Relaxed surfaces of KTe8Hf20H (P1)

Miller indices refer to the conventional cell with roughly a = 5.2 Å, b = 5.2 Å, c = 26.6 Å, alpha = 90.0°, beta = 95.6°, gamma = 90.0°. A slab's termination, or an adsorbate's site, needn't be the most stable one. Unless it was free, the lattice is the bulk crystal's, which may come from another functional.

A (001) slab (1 H, 20 Hf, 1 K and 8 Te atoms), relaxed in r2SCAN+rVV10 with the first 18 atoms held:
30
Lattice="5.2092 0 0 0.0365 5.2658 0 0 0 39.1156" pbc="T T F"
Hf 2.654 5.237 12.422
Hf 0.031 2.605 12.459
Te 2.636 2.604 13.814
Te 0.049 5.238 13.811
K 2.653 5.234 16.275
Te 2.61 2.6 18.745
Te 0.049 5.186 18.759
Hf 5.213 2.535 20.079
Hf 2.658 5.247 20.133
Hf 2.583 2.71 21.788
Hf 0.089 5.004 21.846
Hf 2.59 0.184 23.49
H 3.334 2.032 23.459
Hf 0.077 2.283 23.513
Hf 2.601 2.888 25.145
Hf 0.072 4.869 25.095
Hf 2.632 0.245 26.649
Hf 0.024 2.247 26.664
Te 2.636 2.604 7.774
Te 0.05 5.237 7.774
Hf 0.031 2.604 9.095
Hf 2.654 5.237 9.099
Hf 2.636 2.604 10.788
Hf 0.049 5.238 10.787
Hf 2.622 2.781 28.272
Hf 0.081 4.971 28.26
Hf 0.034 2.518 30.018
Hf 2.666 5.244 30.021
Te 2.64 2.59 31.34
Te 0.059 5.171 31.334

A (010) slab (2 H, 40 Hf, 2 K and 16 Te atoms), relaxed in r2SCAN+rVV10 with the first 30 atoms held:
60
Lattice="5.2092 0 0 2.5971 26.5812 0 0 0 24.3096" pbc="T T F"
Hf 5.267 17.793 10.62
Hf 5.279 14.628 10.736
Hf 5.283 21.042 10.749
Te 5.253 11.557 10.934
Te 5.243 24.129 10.927
K 0.041 0.032 10.971
Te 2.646 2.496 10.971
Hf 5.251 3.885 10.968
Hf 2.647 5.516 10.968
Hf 5.251 7.218 10.963
Te 2.647 8.527 10.963
Hf 2.651 12.85 10.998
Hf 2.643 22.755 10.99
Hf 2.612 19.398 11.198
Hf 2.653 16.24 11.264
H 3.355 19.433 13.046
Hf 5.255 16.228 13.266
Hf 5.308 19.379 13.296
Hf 5.265 12.856 13.546
Hf 5.235 22.813 13.543
Te 5.27 2.497 13.603
Hf 2.665 3.852 13.602
Hf 5.269 5.519 13.598
Hf 2.665 7.228 13.598
Te 5.269 8.531 13.594
Te 2.662 11.557 13.612
Te 2.632 24.148 13.606
Hf 2.604 21.105 13.721
Hf 2.639 14.62 13.79
Hf 2.622 17.748 13.904
H 3.211 19.35 7.375
Te 5.251 8.308 7.94
Te 2.645 11.87 7.904
Te 5.251 2.72 8.001
Hf 5.242 16.083 7.99
Te 2.601 23.802 7.961
Hf 5.159 19.531 8.151
Hf 2.647 3.999 8.437
Hf 2.647 7.098 8.432
Hf 5.249 12.982 8.382
Hf 5.203 22.624 8.371
Hf 5.252 5.531 8.623
Hf 2.616 17.808 8.643
Hf 2.609 20.913 8.581
Hf 2.64 14.709 8.672
Hf 5.31 14.739 15.839
Hf 5.318 20.927 15.836
Hf 2.665 5.525 15.946
Hf 5.306 17.809 15.864
Hf 5.27 4.041 16.135
Hf 5.27 7.103 16.125
K 0.067 0.011 16.207
Hf 2.689 12.996 16.154
Hf 2.696 22.578 16.169
Hf 2.699 19.478 16.479
Te 2.666 2.715 16.637
Te 2.666 8.311 16.614
Hf 2.703 16.188 16.566
Te 5.294 23.829 16.623
Te 5.289 11.91 16.654
